Relaxed structures from a DFT study of interstitial C near the interface of SiO2 on the polar faces of 4H-SiC

They can include metastable forms and reference structures, such as a clean host or a free molecule. Learned potentials proposed many of the starting structures, and made any amorphous part.

A periodic cell (C92H8O63Si120, charge -2, net moment 2 μB), relaxed in r2SCAN:
283
Lattice="11.0972 0 0 -0.4268 11.089 0 -0.8096 0.6209 25.9901" pbc="T T T"
C 4.061 4.642 0.501
C 4.931 1.641 0.65
C 3.172 7.639 0.624
C 7.962 1.058 0.729
C 0.975 5.311 0.726
C 6.157 6.872 0.694
C 8.277 9.037 0.693
C 10.851 0.121 0.758
C 1.888 2.393 0.756
C 10.014 3.063 0.78
C 7.032 3.901 0.773
C 9.187 6.077 0.801
C 0.184 8.299 0.799
C 5.305 9.825 0.778
C 2.317 10.572 0.757
Si 3.628 2.909 1.232
Si 2.76 5.864 1.164
Si 6.592 2.187 1.345
Si 5.732 5.138 1.29
Si 7.854 7.329 1.341
Si 4.876 8.092 1.329
Si 1.897 8.827 1.336
Si 7.035 10.332 1.264
Si 1.458 0.673 1.377
Si 0.606 3.587 1.381
Si 8.739 4.329 1.376
Si -0.224 6.594 1.429
Si 9.983 9.508 1.37
Si 4.033 11.052 1.359
Si 9.638 1.376 1.488
C 2.752 5.846 3.123
C 6.593 2.155 3.232
C 3.618 2.902 3.163
C 5.728 5.116 3.193
C 7.876 7.322 3.227
C 4.878 8.077 3.214
C 1.906 8.808 3.228
C 7.035 10.314 3.186
C 4.035 11.04 3.239
C 1.468 0.671 3.258
C 9.6 1.394 3.325
C 0.618 3.613 3.26
C 8.736 4.361 3.254
C -0.221 6.577 3.284
C 9.999 9.527 3.255
Si 5.309 3.389 3.836
Si 2.338 4.129 3.819
Si 7.437 5.596 3.848
Si 4.448 6.344 3.816
Si 1.497 7.071 3.846
Si 6.591 8.573 3.829
Si 6.173 0.43 3.855
Si 3.183 1.18 3.854
Si 0.209 1.898 3.911
Si 8.297 2.634 3.884
Si 10.446 4.847 3.885
Si 9.582 7.806 3.88
Si 3.607 9.309 3.861
Si 0.62 10.027 3.875
Si 8.724 10.756 3.891
C 5.31 3.372 5.742
C 2.341 4.116 5.733
C 7.441 5.589 5.742
C 4.451 6.334 5.726
C 1.492 7.066 5.745
C 6.589 8.556 5.733
C 6.168 0.409 5.751
C 3.182 1.163 5.759
C 0.198 1.889 5.791
C 8.295 2.625 5.767
C 10.44 4.842 5.767
C 9.582 7.8 5.767
C 3.605 9.294 5.757
C 0.62 10.021 5.772
C 8.722 10.748 5.775
Si 1.48 0.661 6.402
Si 9.576 1.389 6.384
Si 6.585 2.131 6.376
Si 3.61 2.885 6.385
Si 0.639 3.622 6.38
Si 8.725 4.355 6.37
Si 5.729 5.104 6.359
Si 2.759 5.837 6.379
Si -0.217 6.572 6.37
Si 7.863 7.32 6.361
Si 4.884 8.059 6.369
Si 1.906 8.791 6.387
Si 10.009 9.525 6.395
Si 7.013 10.271 6.392
Si 4.035 11.017 6.388
C 5.727 5.11 8.246
C -0.213 6.581 8.25
C 7.863 7.329 8.241
C 1.479 0.668 8.294
C 9.577 1.391 8.261
C 6.581 2.125 8.263
C 3.614 2.885 8.289
C 0.644 3.626 8.261
C 8.731 4.355 8.251
C 2.759 5.839 8.282
C 4.887 8.063 8.268
C 1.908 8.794 8.282
C 10.011 9.535 8.283
C 7.015 10.277 8.288
C 4.035 11.02 8.288
Si 6.993 3.857 8.84
Si 9.163 6.112 8.832
Si 7.874 0.916 8.917
Si 4.883 1.65 8.943
Si 1.91 2.4 8.926
Si 10.039 3.107 8.856
Si 4.035 4.608 8.921
Si 1.053 5.345 8.912
Si 6.164 6.83 8.89
Si 3.19 7.564 8.919
Si 0.199 8.301 8.903
Si 8.297 9.045 8.904
Si 5.309 9.784 8.922
Si 2.332 10.522 8.917
Si -0.664 11.265 8.91
C 10.052 3.098 10.719
C 6.988 3.851 10.695
C 9.163 6.12 10.684
C 7.881 0.925 10.832
C 1.91 2.411 10.836
C 4.039 4.611 10.831
C 1.053 5.344 10.827
C 6.168 6.831 10.791
C 3.194 7.569 10.828
C 0.196 8.298 10.795
C 8.298 9.048 10.8
C 5.311 9.786 10.83
C 2.329 10.526 10.809
C -0.666 11.275 10.804
C 4.882 1.651 10.872
Si 8.734 4.356 11.117
Si 1.473 0.677 11.418
Si 5.773 5.091 11.399
Si -0.258 6.563 11.407
Si 7.885 7.3 11.397
Si 1.898 8.8 11.426
Si 10.015 9.543 11.403
Si 7.023 10.279 11.445
Si 9.592 1.427 11.462
Si 6.606 2.167 11.459
Si 3.604 2.901 11.508
Si 0.604 3.621 11.468
Si 2.766 5.844 11.464
Si 4.904 8.06 11.47
Si 4.022 10.998 11.485
C 8.738 4.333 12.843
C 1.478 0.671 13.276
C 5.815 5.074 13.279
C -0.286 6.53 13.308
C 7.901 7.267 13.295
C 1.878 8.791 13.302
C 10.017 9.555 13.274
C 7.023 10.273 13.334
C 9.586 1.449 13.442
C 6.62 2.171 13.394
C 0.565 3.62 13.423
C 2.782 5.854 13.374
C 4.921 8.049 13.414
C 4.02 10.974 13.409
C 3.58 2.914 13.475
Si 7.635 5.435 13.817
Si 8.355 2.871 13.905
Si 10.197 4.79 13.871
Si 4.556 6.294 13.934
Si 1.418 7.068 13.91
Si 9.596 7.812 13.856
Si 0.618 10.039 13.895
Si 8.73 10.774 13.94
Si 6.171 0.419 13.967
Si 3.162 1.139 13.976
Si 0.227 1.867 14.007
Si 5.346 3.406 13.969
Si 6.663 8.521 13.974
Si 3.557 9.207 14.045
Si 2.246 4.19 14.061
C 8.718 4.404 15.167
H 1.251 7.143 15.356
O 9.538 7.944 15.489
O 0.668 10.201 15.54
O 6.066 0.402 15.583
O 2.955 1.012 15.609
O 5.506 3.615 15.603
O 4.801 6.159 15.562
O 6.99 8.561 15.609
O 8.734 10.515 15.574
O 0.429 1.645 15.67
O 1.998 4.467 15.678
O 3.333 8.922 15.658
Si 8.488 9.005 16.146
Si 1.53 0.528 16.245
H 8.699 4.447 16.253
Si 5.185 4.906 16.53
Si 6.242 0.722 17.142
H 10.405 1.721 17.133
Si 2.395 5.12 17.124
O 2.447 6.733 17.083
Si 3.07 8.231 17.128
O 7.457 1.775 17.287
O 3.883 4.564 17.419
O 4.903 1.418 17.735
O 6.279 5.264 17.657
O 8.761 8.959 17.712
O 4.539 8.175 17.793
O 1.203 11.478 17.84
O 6.108 10.385 17.867
O 9.995 1.503 17.982
O 2.076 9.118 18.029
O 1.507 4.537 18.335
Si 8.593 2.171 18.372
O 8.735 3.792 18.458
Si 5.586 9.051 18.641
O 8.942 6.478 18.691
Si 8.405 7.985 18.952
O 6.788 8.052 19.045
Si 1.452 10.284 18.962
Si 4.544 2.177 19.126
O 2.971 2.512 19.186
Si 5.879 5.011 19.253
O 5.461 3.459 19.396
Si 8.713 5.068 19.466
Si 1.9 3.63 19.643
H 4.841 5.917 19.732
O 0.022 10.08 19.668
O 8.091 1.54 19.775
O 4.871 9.549 19.984
O 7.234 5.185 20.123
O 0.517 2.962 20.168
O 1.353 7.289 20.235
O 2.5 10.634 20.171
O 4.952 1.141 20.288
O 9.051 8.582 20.288
O 9.804 4.847 20.619
Si 4.046 10.74 20.673
Si 10.058 9.727 20.835
O 2.555 4.444 20.894
O 9.156 11.011 21.242
Si 8.625 1.217 21.264
Si -0.49 3.603 21.287
C 1.192 6.867 21.457
O 9.521 2.49 21.725
Si 1.731 5.245 22.083
O 7.311 0.984 22.206
O -0.348 9.183 22.183
O 4.516 10.656 22.223
O 0.456 4.207 22.461
Si 0.209 7.741 22.699
Si 5.607 11.528 23.065
O 10 6.832 23.196
O 2.503 5.46 23.527
O 5.192 1.55 23.842
O 8.849 4.49 24.097
O 1.104 7.955 24.08
O 4.173 3.714 24.244
O 9.759 2.05 24.317
O 5.066 6.012 24.301
O 3.929 8.21 24.271
O 6.672 8.256 24.276
O 2.394 10.145 24.333
O 8.707 10.397 24.328
O 6.168 10.661 24.293
O 0 11.268 24.336
O 2.609 1.619 24.375
Si 9.622 5.914 24.451
Si 3.669 5.179 24.601
Si 4.071 2.22 24.761
Si 5.309 7.529 24.817
Si 2.424 8.579 24.758
Si 7.32 9.679 24.83
Si 1.5 11.342 24.905
Si 9.631 11.645 24.886
Si 8.8 3.152 25.04
O 7.439 2.173 25.318
O -0.084 5.66 25.291
O 8.575 6.796 25.345
H 0.997 3.031 25.651
H 6.248 4.507 25.668
H -0.64 8.867 25.694
H 4.457 10.457 25.676

A periodic cell (C92H8O63Si120), relaxed in r2SCAN:
283
Lattice="11.0972 0 0 -0.4268 11.089 0 -0.8096 0.6209 25.9901" pbc="T T T"
C 4.077 4.633 0.515
C 3.185 7.63 0.639
C 7.971 1.042 0.734
C 4.942 1.631 0.654
C 0.987 5.302 0.727
C 6.167 6.865 0.704
C 8.286 9.031 0.698
C 10.861 0.112 0.764
C 1.896 2.384 0.76
C 10.024 3.053 0.784
C 7.044 3.891 0.778
C 9.198 6.069 0.802
C 0.193 8.292 0.804
C 5.314 9.817 0.785
C 2.327 10.562 0.759
Si 3.637 2.897 1.238
Si 2.768 5.854 1.172
Si 6.606 2.175 1.348
Si 5.75 5.131 1.299
Si 7.865 7.322 1.345
Si 4.889 8.087 1.339
Si 1.905 8.821 1.346
Si 7.043 10.322 1.269
Si 1.469 0.663 1.38
Si 0.616 3.58 1.383
Si 8.748 4.32 1.385
Si -0.213 6.587 1.431
Si 9.992 9.5 1.377
Si 4.043 11.042 1.365
Si 9.643 1.366 1.493
C 2.759 5.844 3.127
C 6.602 2.152 3.235
C 3.627 2.898 3.165
C 5.737 5.113 3.198
C 7.885 7.32 3.229
C 4.886 8.073 3.221
C 1.912 8.807 3.234
C 7.042 10.313 3.19
C 4.041 11.036 3.243
C 1.475 0.67 3.26
C 9.609 1.389 3.328
C 0.626 3.61 3.261
C 8.743 4.359 3.259
C -0.214 6.573 3.285
C 10.007 9.522 3.258
Si 5.317 3.388 3.843
Si 2.347 4.127 3.822
Si 4.455 6.342 3.825
Si 6.6 8.572 3.836
Si 6.178 0.43 3.86
Si 3.191 1.179 3.857
Si 0.217 1.897 3.919
Si 8.305 2.635 3.888
Si 10.452 4.845 3.89
Si 7.446 5.596 3.853
Si 1.504 7.073 3.851
Si 9.589 7.805 3.886
Si 3.613 9.307 3.867
Si 0.625 10.028 3.88
Si 8.733 10.752 3.897
C 5.316 3.382 5.744
C 2.346 4.127 5.734
C 7.446 5.598 5.745
C 4.457 6.344 5.73
C 1.496 7.075 5.747
C 6.594 8.567 5.736
C 6.173 0.418 5.753
C 3.187 1.174 5.76
C 0.204 1.899 5.794
C 8.3 2.634 5.769
C 10.446 4.851 5.769
C 9.588 7.809 5.769
C 3.611 9.305 5.761
C 0.625 10.031 5.775
C 8.727 10.757 5.778
Si 1.484 0.671 6.404
Si 9.582 1.398 6.386
Si 6.589 2.14 6.378
Si 3.616 2.894 6.388
Si 0.643 3.631 6.382
Si 8.731 4.363 6.373
Si 5.733 5.113 6.362
Si 2.765 5.846 6.384
Si -0.214 6.58 6.373
Si 7.868 7.329 6.364
Si 4.888 8.068 6.372
Si 1.91 8.799 6.391
Si 10.013 9.533 6.399
Si 7.018 10.279 6.396
Si 4.04 11.028 6.391
C 5.726 5.115 8.246
C -0.213 6.585 8.249
C 7.862 7.336 8.24
C 1.479 0.674 8.293
C 9.577 1.396 8.259
C 6.581 2.131 8.261
C 3.613 2.889 8.287
C 0.644 3.632 8.261
C 8.73 4.362 8.251
C 2.758 5.845 8.283
C 4.886 8.067 8.268
C 1.906 8.8 8.281
C 10.011 9.539 8.284
C 7.014 10.283 8.287
C 4.034 11.024 8.288
Si 6.991 3.862 8.842
Si 9.161 6.119 8.833
Si 7.873 0.922 8.917
Si 4.881 1.655 8.942
Si 1.909 2.405 8.928
Si 10.038 3.111 8.853
Si 4.032 4.612 8.922
Si 1.051 5.351 8.916
Si 6.163 6.835 8.893
Si 3.187 7.569 8.92
Si 0.196 8.304 8.906
Si 8.296 9.049 8.906
Si 5.307 9.787 8.923
Si 2.33 10.526 8.919
Si -0.665 11.27 8.911
C 10.046 3.102 10.714
C 6.979 3.853 10.693
C 9.157 6.125 10.682
C 7.874 0.927 10.826
C 1.903 2.414 10.835
C 4.033 4.613 10.83
C 1.044 5.348 10.827
C 6.162 6.834 10.792
C 3.187 7.571 10.827
C 0.188 8.299 10.797
C 8.291 9.049 10.8
C 5.303 9.787 10.827
C 2.32 10.527 10.807
C -0.673 11.279 10.802
C 4.875 1.653 10.872
Si 8.727 4.36 11.11
Si 1.466 0.679 11.416
Si 5.766 5.097 11.398
Si -0.265 6.567 11.41
Si 7.877 7.305 11.399
Si 1.89 8.803 11.427
Si 10.008 9.547 11.403
Si 7.014 10.284 11.44
Si 9.582 1.433 11.454
Si 6.601 2.167 11.456
Si 3.596 2.905 11.507
Si 0.598 3.626 11.463
Si 2.757 5.847 11.463
Si 4.895 8.064 11.47
Si 4.014 10.999 11.483
C 8.73 4.345 12.834
C 1.468 0.681 13.274
C 5.807 5.085 13.279
C -0.298 6.542 13.317
C 7.891 7.277 13.3
C 1.866 8.799 13.303
C 10.006 9.565 13.273
C 7.011 10.284 13.324
C 9.577 1.462 13.428
C 6.612 2.178 13.39
C 0.555 3.63 13.415
C 2.771 5.861 13.368
C 4.908 8.057 13.413
C 4.006 10.979 13.405
C 3.575 2.923 13.473
Si 7.627 5.443 13.811
Si 8.347 2.883 13.889
Si 10.186 4.798 13.864
Si 4.54 6.301 13.93
Si 1.411 7.076 13.911
Si 9.584 7.827 13.871
Si 0.607 10.05 13.895
Si 8.718 10.792 13.923
Si 6.156 0.425 13.96
Si 3.155 1.148 13.972
Si 0.216 1.878 14
Si 5.342 3.415 13.97
Si 6.649 8.535 13.969
Si 3.542 9.212 14.047
Si 2.235 4.196 14.053
C 8.711 4.409 15.158
H 1.257 7.146 15.359
O 9.516 7.983 15.505
O 0.657 10.215 15.542
O 6.03 0.403 15.574
O 2.947 1.025 15.604
O 5.518 3.629 15.603
O 4.756 6.16 15.562
O 6.967 8.595 15.603
O 8.717 10.56 15.556
O 0.417 1.665 15.663
O 1.968 4.472 15.67
O 3.303 8.909 15.663
Si 8.46 9.057 16.133
Si 1.518 0.548 16.231
H 8.69 4.447 16.242
Si 5.156 4.911 16.524
Si 6.194 0.726 17.131
H 10.419 1.83 17.129
Si 2.37 5.09 17.124
O 2.397 6.712 17.138
Si 3.047 8.208 17.125
O 7.477 1.69 17.28
O 3.86 4.536 17.41
O 4.896 1.507 17.712
O 6.211 5.305 17.676
O 8.688 9.075 17.708
O 4.515 8.121 17.788
O 1.205 11.505 17.831
O 5.973 10.395 17.884
O 10.04 1.644 18
O 2.091 9.107 18.077
O 1.511 4.469 18.342
Si 8.571 2.157 18.368
O 8.545 3.786 18.434
O 8.749 6.525 18.44
Si 5.502 9.05 18.652
Si 8.333 8.027 18.881
Si 1.461 10.326 18.943
Si 4.589 2.199 19.146
O 6.738 8.122 19.091
O 3.038 2.567 19.312
Si 5.784 5.054 19.263
Si 8.529 5.161 19.293
O 5.5 3.478 19.447
O 0.045 9.995 19.633
Si 1.927 3.659 19.702
H 4.7 5.911 19.727
O 8.146 1.484 19.778
O 4.745 9.489 19.994
O 7.143 5.32 20.114
O -0.113 5.675 20.054
O 5.022 1.103 20.244
O 9.09 8.47 20.226
O 2.467 10.703 20.179
O 0.655 2.844 20.302
C 10.038 4.939 20.338
Si 4.025 10.749 20.672
Si 10.075 9.624 20.786
O 2.491 4.628 20.909
O 9.176 10.892 21.247
Si 8.654 1.118 21.262
Si -0.426 3.473 21.35
O 9.566 2.377 21.759
O 1.203 6.762 21.864
O -0.242 9.005 22.066
O 7.335 0.91 22.197
Si 1.697 5.25 22.19
O 4.495 10.667 22.222
O 0.456 4.211 22.527
Si 0.233 7.651 22.789
Si 5.611 11.506 23.062
O 10.012 6.756 23.176
O 2.555 5.476 23.549
O 5.22 1.55 23.839
O 8.85 4.458 24.095
O 1.106 7.974 24.119
O 9.79 2.04 24.332
O 4.177 3.7 24.251
O 5.104 5.993 24.321
O 3.937 8.176 24.274
O 6.692 8.242 24.286
O 2.42 10.134 24.347
O 8.716 10.386 24.33
O 6.162 10.637 24.296
O 0.014 11.236 24.333
O 2.626 1.602 24.374
Si 9.619 5.87 24.468
Si 3.712 5.168 24.628
Si 4.09 2.202 24.761
Si 5.329 7.517 24.826
Si 2.452 8.577 24.787
Si 7.326 9.672 24.835
Si 1.513 11.329 24.907
Si 9.647 11.628 24.892
Si 8.811 3.124 25.049
O 7.457 2.142 25.323
O -0.07 5.657 25.287
O 8.582 6.771 25.342
H 1.006 3.017 25.655
H 6.263 4.499 25.674
H -0.632 8.868 25.699
H 4.47 10.448 25.683

A periodic cell (C92H8O63Si120, charge -1, net moment 1 μB), relaxed in r2SCAN:
283
Lattice="11.0972 0 0 -0.4268 11.089 0 -0.8096 0.6209 25.9901" pbc="T T T"
C 4.04 4.645 0.48
C 4.923 1.643 0.644
C 7.953 1.054 0.727
C 0.97 5.313 0.729
C 6.145 6.872 0.689
C 3.173 7.648 0.654
C 8.269 9.037 0.695
C 10.842 0.119 0.766
C 1.873 2.393 0.756
C 10.005 3.062 0.786
C 7.022 3.902 0.761
C 9.188 6.08 0.778
C 0.177 8.305 0.811
C 5.298 9.828 0.786
C 2.308 10.577 0.761
Si 3.615 2.916 1.215
Si 2.752 5.863 1.16
Si 6.585 2.188 1.333
Si 5.715 5.135 1.262
Si 7.846 7.325 1.325
Si 4.876 8.096 1.335
Si 1.889 8.834 1.346
Si 7.028 10.333 1.259
Si 1.45 0.674 1.376
Si 0.598 3.592 1.379
Si 8.729 4.332 1.363
Si -0.23 6.597 1.421
Si 9.975 9.509 1.374
Si 4.026 11.056 1.357
Si 9.626 1.375 1.486
C 2.744 5.852 3.125
C 6.587 2.161 3.227
C 3.61 2.907 3.156
C 8.728 4.369 3.245
C 5.718 5.119 3.18
C 7.87 7.324 3.218
C 4.875 8.081 3.22
C 1.898 8.817 3.236
C 7.028 10.321 3.186
C 4.027 11.045 3.24
C 1.459 0.678 3.26
C 9.593 1.397 3.325
C 0.611 3.617 3.261
C -0.228 6.58 3.281
C 9.991 9.53 3.258
Si 3.177 1.188 3.849
Si 5.3 3.396 3.829
Si 2.334 4.134 3.814
Si 7.427 5.601 3.837
Si 4.442 6.347 3.815
Si 1.49 7.08 3.845
Si 6.588 8.578 3.827
Si 6.164 0.438 3.852
Si 0.202 1.904 3.915
Si 8.29 2.644 3.876
Si 10.437 4.853 3.88
Si 9.574 7.81 3.878
Si 3.601 9.315 3.862
Si 0.611 10.035 3.877
Si 8.718 10.76 3.892
C 6.163 0.423 5.749
C 5.305 3.387 5.737
C 2.335 4.131 5.731
C 7.433 5.602 5.736
C 4.447 6.348 5.725
C 1.485 7.079 5.745
C 6.585 8.571 5.731
C 3.176 1.179 5.757
C 0.192 1.903 5.792
C 8.289 2.639 5.762
C 10.434 4.856 5.764
C 9.577 7.812 5.765
C 3.601 9.31 5.759
C 0.614 10.036 5.774
C 8.716 10.762 5.775
Si 1.474 0.675 6.4
Si 9.57 1.403 6.381
Si 6.578 2.145 6.371
Si 3.605 2.899 6.382
Si 0.632 3.635 6.377
Si 8.719 4.368 6.366
Si 5.722 5.116 6.355
Si 2.755 5.849 6.378
Si -0.224 6.584 6.367
Si 7.857 7.332 6.357
Si 4.878 8.072 6.366
Si 1.9 8.804 6.386
Si 10.002 9.537 6.394
Si 7.008 10.284 6.39
Si 4.029 11.032 6.386
C 8.722 4.363 8.246
C 5.719 5.116 8.242
C -0.221 6.587 8.246
C 7.854 7.336 8.235
C 1.471 0.676 8.291
C 9.569 1.398 8.255
C 6.573 2.132 8.257
C 3.606 2.891 8.284
C 0.636 3.634 8.257
C 2.751 5.847 8.279
C 4.879 8.068 8.264
C 1.899 8.802 8.279
C 10.003 9.54 8.28
C 7.006 10.285 8.284
C 4.027 11.026 8.285
Si 6.984 3.863 8.838
Si 9.154 6.119 8.828
Si 7.866 0.923 8.914
Si 4.875 1.657 8.94
Si 1.902 2.407 8.925
Si 10.031 3.112 8.851
Si 4.026 4.613 8.919
Si 1.045 5.352 8.912
Si 6.156 6.836 8.889
Si 3.181 7.57 8.918
Si 0.19 8.306 8.903
Si 8.289 9.05 8.902
Si 5.3 9.788 8.921
Si 2.323 10.527 8.917
Si -0.672 11.272 8.908
C 10.043 3.099 10.712
C 6.976 3.851 10.69
C 9.153 6.123 10.678
C 7.87 0.926 10.825
C 1.899 2.413 10.833
C 4.029 4.612 10.827
C 1.042 5.346 10.824
C 6.158 6.833 10.787
C 3.184 7.57 10.825
C 0.185 8.298 10.794
C 8.288 9.047 10.796
C 5.3 9.786 10.825
C 2.317 10.526 10.806
C -0.677 11.278 10.8
C 4.871 1.652 10.87
Si 8.723 4.357 11.109
Si 1.463 0.678 11.416
Si 5.762 5.095 11.397
Si -0.267 6.565 11.407
Si 7.873 7.302 11.396
Si 1.888 8.801 11.428
Si 10.005 9.546 11.401
Si 7.012 10.281 11.441
Si 9.579 1.43 11.457
Si 6.597 2.166 11.457
Si 3.592 2.903 11.508
Si 0.595 3.625 11.464
Si 2.755 5.845 11.464
Si 4.892 8.062 11.471
Si 4.011 10.997 11.486
C 8.729 4.34 12.832
C 1.468 0.677 13.272
C 5.806 5.08 13.275
C -0.296 6.536 13.311
C 7.892 7.272 13.292
C 1.867 8.794 13.303
C 10.007 9.561 13.268
C 7.013 10.279 13.324
C 9.577 1.456 13.432
C 6.61 2.174 13.389
C 0.555 3.626 13.417
C 2.772 5.857 13.368
C 4.91 8.053 13.412
C 4.008 10.974 13.407
C 3.574 2.918 13.469
Si 7.626 5.438 13.81
Si 8.346 2.881 13.893
Si 10.184 4.793 13.864
Si 4.543 6.296 13.935
Si 1.411 7.07 13.913
Si 9.585 7.82 13.863
Si 0.608 10.046 13.895
Si 8.719 10.783 13.93
Si 6.16 0.421 13.966
Si 3.155 1.143 13.973
Si 0.218 1.874 14.007
Si 5.339 3.412 13.973
Si 6.653 8.529 13.97
Si 2.237 4.192 14.061
Si 3.544 9.204 14.054
C 8.707 4.409 15.158
H 1.255 7.137 15.361
O 9.525 7.967 15.491
O 0.66 10.211 15.539
O 6.049 0.396 15.576
O 2.952 1.016 15.603
O 5.508 3.625 15.599
O 4.771 6.157 15.56
O 6.979 8.576 15.6
O 8.723 10.538 15.559
O 0.429 1.659 15.664
O 1.983 4.462 15.672
O 3.31 8.889 15.664
Si 8.474 9.033 16.142
Si 1.524 0.54 16.238
H 8.683 4.447 16.243
Si 5.171 4.91 16.536
Si 6.241 0.701 17.14
Si 2.374 5.067 17.145
O 2.408 6.695 17.135
Si 3.06 8.189 17.136
H 10.464 1.823 17.217
O 7.506 1.685 17.278
O 3.876 4.541 17.417
O 6.268 5.295 17.64
O 4.928 1.442 17.734
O 8.731 9.021 17.708
O 4.529 8.121 17.795
O 1.218 11.486 17.834
O 6.054 10.351 17.852
O 10.04 1.544 18.038
O 2.085 9.086 18.066
O 1.496 4.426 18.331
Si 8.596 2.155 18.385
O 8.634 3.772 18.406
O 8.903 6.474 18.46
Si 5.567 9.017 18.64
Si 8.4 7.949 18.879
Si 1.474 10.305 18.949
O 6.79 8.051 19.045
Si 4.638 2.195 19.149
O 3.097 2.594 19.29
Si 5.952 5.016 19.253
O 5.61 3.441 19.387
Si 8.781 5.103 19.362
Si 1.941 3.64 19.717
O 0.065 9.985 19.654
O 8.116 1.503 19.788
H 4.874 5.862 19.755
O 4.84 9.503 19.984
O 7.314 5.261 20.083
O 9.133 8.415 20.227
O 2.514 10.664 20.157
O 5.037 1.109 20.273
O 0.736 2.751 20.344
C 10.119 4.864 20.525
O 0.116 5.646 20.593
Si 4.066 10.735 20.662
Si 10.071 9.603 20.788
O 2.502 4.662 20.864
O 9.094 10.823 21.191
Si 8.639 1.089 21.255
Si -0.392 3.389 21.377
O 9.623 2.254 21.785
Si 1.491 5.323 21.997
O 1.403 6.987 21.969
O -0.271 9.068 22.114
O 7.321 0.9 22.205
O 4.5 10.636 22.221
O 0.492 4.097 22.583
Si 0.271 7.724 22.816
Si 5.595 11.503 23.061
O 10.08 6.763 23.171
O 2.45 5.424 23.459
O 5.183 1.541 23.827
O 8.834 4.483 24.107
O 1.024 8.069 24.223
O 9.774 2.054 24.349
O 4.188 3.723 24.252
O 5.026 6.019 24.279
O 3.908 8.222 24.278
O 6.665 8.246 24.285
O 8.695 10.396 24.331
O 6.142 10.65 24.312
O -0.005 11.247 24.338
O 2.593 1.638 24.382
Si 9.642 5.884 24.444
O 2.425 10.176 24.358
Si 3.607 5.184 24.515
Si 4.067 2.228 24.742
Si 5.287 7.524 24.803
Si 2.428 8.617 24.803
Si 7.307 9.675 24.829
Si 1.495 11.357 24.904
Si 9.628 11.639 24.889
Si 8.795 3.145 25.045
O 7.437 2.161 25.32
O -0.073 5.639 25.3
O 8.614 6.808 25.324
H 0.978 3.032 25.651
H 6.227 4.506 25.655
H -0.641 8.881 25.707
H 4.454 10.457 25.684
